Relaxed structures: Tl2HgSe2

Films of Tl2HgSe2 with (010) faces were cut to different thicknesses. Each has the bulk's composition, and bare surfaces. Indices refer to the conventional cell of the ordered crystal (Pbam). The in-plane lattice was held at the bulk's, and all atoms relaxed.

Tl2HgSe2 (Pbam), relaxed in PBEsol:
{"group": "Pbam", "cell": {"a": 6.145, "b": 11.398, "c": 4.148}, "sites": [["Hg", "2b", 0, 0, 0.5], ["Se", "4h", 0.2483, 0.669, 0.5], ["Tl", "4g", 0.1178, 0.3654, 0]]}

Tl2HgSe2 (Pbam), relaxed in r2SCAN+rVV10:
{"group": "Pbam", "cell": {"a": 6.214, "b": 11.47, "c": 4.161}, "sites": [["Hg", "2b", 0, 0, 0.5], ["Se", "4h", 0.2466, 0.6653, 0.5], ["Tl", "4g", 0.1226, 0.3644, 0]]}

Tl2HgSe2 (Pbam), relaxed in HSE06:
{"group": "Pbam", "cell": {"a": 6.641, "b": 11.877, "c": 4.266}, "sites": [["Hg", "2b", 0, 0, 0.5], ["Se", "4h", 0.215, 0.1674, 0.5], ["Tl", "4g", 0.0613, 0.3556, 0]]}

The (010) surface of Tl2HgSe2 (Pbam), 5.7 Å film, relaxed in r2SCAN:
5
Lattice="4.2334 0 0 0 6.3877 0 0 0 16.8472" pbc="T T F"
Se 2.117 1.075 6.228
Tl 0 3.014 6.818
Hg 2.117 0 8.424
Tl 0 3.374 10.029
Se 2.117 5.312 10.619

The (010) surface of Tl2HgSe2 (Pbam), 5.7 Å film, relaxed in PBEsol:
5
Lattice="4.1478 0 0 0 6.1488 0 0 0 16.8472" pbc="T T F"
Se 2.074 1.023 6.207
Tl 0 2.934 6.87
Hg 2.074 0 8.424
Tl 0 3.215 9.977
Se 2.074 5.126 10.64

The (010) surface of Tl2HgSe2 (Pbam), 5.7 Å film, relaxed in r2SCAN+rVV10:
5
Lattice="4.1604 0 0 0 6.2171 0 0 0 16.8472" pbc="T T F"
Se 2.08 1.058 6.219
Tl 0 3.007 6.84
Hg 2.08 0 8.424
Tl 0 3.21 10.007
Se 2.08 5.159 10.628

The (010) surface of Tl2HgSe2 (Pbam), 5.7 Å film, relaxed in HSE06:
5
Lattice="4.267 0 0 0 6.6431 0 0 0 16.8472" pbc="T T F"
Se 2.134 1.1 6.247
Tl 0 3.034 6.778
Hg 2.134 0 8.424
Tl 0 3.609 10.069
Se 2.134 5.543 10.6

The (010) surface of Tl2HgSe2 (Pbam), 11.4 Å film, relaxed in r2SCAN:
10
Lattice="4.2334 0 0 0 6.3877 0 0 0 22.5393" pbc="T T F"
Se 2.117 1.532 6.349
Tl 0 3.546 6.836
Hg 2.117 0.115 8.331
Tl 0 2.599 10.072
Se 2.117 4.983 10.273
Se 2.117 1.789 12.267
Tl 0 5.793 12.467
Hg 2.117 3.309 14.208
Tl 0 0.352 15.703
Se 2.117 4.726 16.19

The (010) surface of Tl2HgSe2 (Pbam), 11.4 Å film, relaxed in PBEsol:
10
Lattice="4.1478 0 0 0 6.1488 0 0 0 22.5393" pbc="T T F"
Se 2.074 1.494 6.33
Tl 0 3.46 6.989
Hg 2.074 0.126 8.343
Tl 0 2.439 10.069
Se 2.074 4.779 10.311
Se 2.074 1.705 12.228
Tl 0 5.513 12.471
Hg 2.074 3.2 14.197
Tl 0 0.385 15.55
Se 2.074 4.569 16.21

The (010) surface of Tl2HgSe2 (Pbam), 11.4 Å film, relaxed in r2SCAN+rVV10:
10
Lattice="4.1604 0 0 0 6.2171 0 0 0 22.5393" pbc="T T F"
Se 2.08 1.563 6.362
Tl 0 3.573 6.948
Hg 2.08 0.12 8.326
Tl 0 2.391 10.078
Se 2.08 4.788 10.252
Se 2.08 1.68 12.288
Tl 0 5.499 12.462
Hg 2.08 3.228 14.213
Tl 0 0.465 15.591
Se 2.08 4.671 16.177

The (010) surface of Tl2HgSe2 (Pbam), 11.4 Å film, relaxed in HSE06:
10
Lattice="4.267 0 0 0 6.6431 0 0 0 22.5393" pbc="T T F"
Se 2.134 1.323 6.223
Tl 0 3.33 6.56
Hg 2.134 0.103 8.324
Tl 0 3.137 10.003
Se 2.134 5.393 10.37
Se 2.134 2.072 12.169
Tl 0 6.458 12.537
Hg 2.134 3.425 14.215
Tl 0 0.008 15.979
Se 2.134 4.645 16.317

The (010) surface of Tl2HgSe2 (Pbam), 17.1 Å film, relaxed in r2SCAN:
15
Lattice="4.2334 0 0 0 6.3877 0 0 0 28.2314" pbc="T T F"
Se 2.117 1.349 6.29
Tl 0 3.367 6.736
Hg 2.117 6.331 8.283
Tl 0 2.499 9.984
Se 2.117 4.828 10.233
Se 2.117 1.635 12.21
Tl 0 5.681 12.492
Hg 2.117 3.194 14.116
Tl 0 0.706 15.739
Se 2.117 4.753 16.021
Se 2.117 1.56 17.998
Tl 0 3.889 18.248
Hg 2.117 0.056 19.949
Tl 0 3.021 21.496
Se 2.117 5.038 21.941

The (010) surface of Tl2HgSe2 (Pbam), 17.1 Å film, relaxed in PBEsol:
15
Lattice="4.1478 0 0 0 6.1488 0 0 0 28.2314" pbc="T T F"
Se 2.074 1.292 6.321
Tl 0 3.267 6.938
Hg 2.074 6.088 8.347
Tl 0 2.328 10.023
Se 2.074 4.617 10.33
Se 2.074 1.515 12.197
Tl 0 5.391 12.56
Hg 2.074 3.074 14.116
Tl 0 0.757 15.672
Se 2.074 4.633 16.034
Se 2.074 1.532 17.901
Tl 0 3.821 18.209
Hg 2.074 0.061 19.885
Tl 0 2.882 21.294
Se 2.074 4.857 21.91

The (010) surface of Tl2HgSe2 (Pbam), 17.1 Å film, relaxed in r2SCAN+rVV10:
15
Lattice="4.1604 0 0 0 6.2171 0 0 0 28.2314" pbc="T T F"
Se 2.08 1.415 6.357
Tl 0 3.437 6.885
Hg 2.08 6.189 8.324
Tl 0 2.312 10.008
Se 2.08 4.654 10.256
Se 2.08 1.52 12.231
Tl 0 5.417 12.535
Hg 2.08 3.109 14.116
Tl 0 0.8 15.697
Se 2.08 4.698 16
Se 2.08 1.563 17.975
Tl 0 3.905 18.224
Hg 2.08 0.028 19.907
Tl 0 2.78 21.347
Se 2.08 4.802 21.875

The (010) surface of Tl2HgSe2 (Pbam), 17.1 Å film, relaxed in HSE06:
15
Lattice="4.267 0 0 0 6.6431 0 0 0 28.2314" pbc="T T F"
Se 2.134 1.141 6.061
Tl 0 3.14 6.441
Hg 2.134 6.55 8.155
Tl 0 2.949 9.894
Se 2.134 5.204 10.203
Se 2.134 1.916 12.11
Tl 0 6.253 12.402
Hg 2.134 3.322 14.116
Tl 0 0.39 15.83
Se 2.134 4.727 16.121
Se 2.134 1.439 18.028
Tl 0 3.694 18.337
Hg 2.134 0.093 20.077
Tl 0 3.503 21.79
Se 2.134 5.502 22.17

The (010) surface of Tl2HgSe2 (Pbam), 22.8 Å film, relaxed in r2SCAN:
20
Lattice="4.2334 0 0 0 6.3877 0 0 0 33.9235" pbc="T T F"
Se 2.117 1.462 6.245
Tl 0 3.478 6.693
Hg 2.117 0.037 8.224
Tl 0 2.568 9.936
Se 2.117 4.909 10.166
Se 2.117 1.716 12.159
Tl 0 5.749 12.416
Hg 2.117 3.272 14.069
Tl 0 0.732 15.653
Se 2.117 4.821 15.979
Se 2.117 1.627 17.945
Tl 0 3.926 18.27
Hg 2.117 0.078 19.855
Tl 0 2.555 21.507
Se 2.117 4.91 21.765
Se 2.117 1.715 23.757
Tl 0 5.762 23.988
Hg 2.117 3.231 25.7
Tl 0 0.284 27.23
Se 2.117 4.656 27.679

The (010) surface of Tl2HgSe2 (Pbam), 22.8 Å film, relaxed in PBEsol:
20
Lattice="4.1478 0 0 0 6.1488 0 0 0 33.9235" pbc="T T F"
Se 2.074 1.393 6.326
Tl 0 3.365 6.953
Hg 2.074 0.03 8.345
Tl 0 2.403 10.035
Se 2.074 4.704 10.326
Se 2.074 1.612 12.21
Tl 0 5.469 12.544
Hg 2.074 3.172 14.131
Tl 0 0.801 15.623
Se 2.074 4.722 16.052
Se 2.074 1.647 17.871
Tl 0 3.875 18.301
Hg 2.074 0.097 19.793
Tl 0 2.395 21.38
Se 2.074 4.686 21.713
Se 2.074 1.629 23.597
Tl 0 5.478 23.888
Hg 2.074 3.104 25.579
Tl 0 0.29 26.97
Se 2.074 4.467 27.598

The (010) surface of Tl2HgSe2 (Pbam), 22.8 Å film, relaxed in r2SCAN+rVV10:
20
Lattice="4.1604 0 0 0 6.2171 0 0 0 33.9235" pbc="T T F"
Se 2.08 1.494 6.325
Tl 0 3.514 6.866
Hg 2.08 0.049 8.29
Tl 0 2.375 9.992
Se 2.08 4.728 10.221
Se 2.08 1.6 12.216
Tl 0 5.476 12.488
Hg 2.08 3.18 14.111
Tl 0 0.806 15.621
Se 2.08 4.754 16.004
Se 2.08 1.646 17.919
Tl 0 3.915 18.303
Hg 2.08 0.072 19.813
Tl 0 2.368 21.435
Se 2.08 4.708 21.708
Se 2.08 1.62 23.703
Tl 0 5.483 23.932
Hg 2.08 3.158 25.633
Tl 0 0.405 27.058
Se 2.08 4.602 27.599
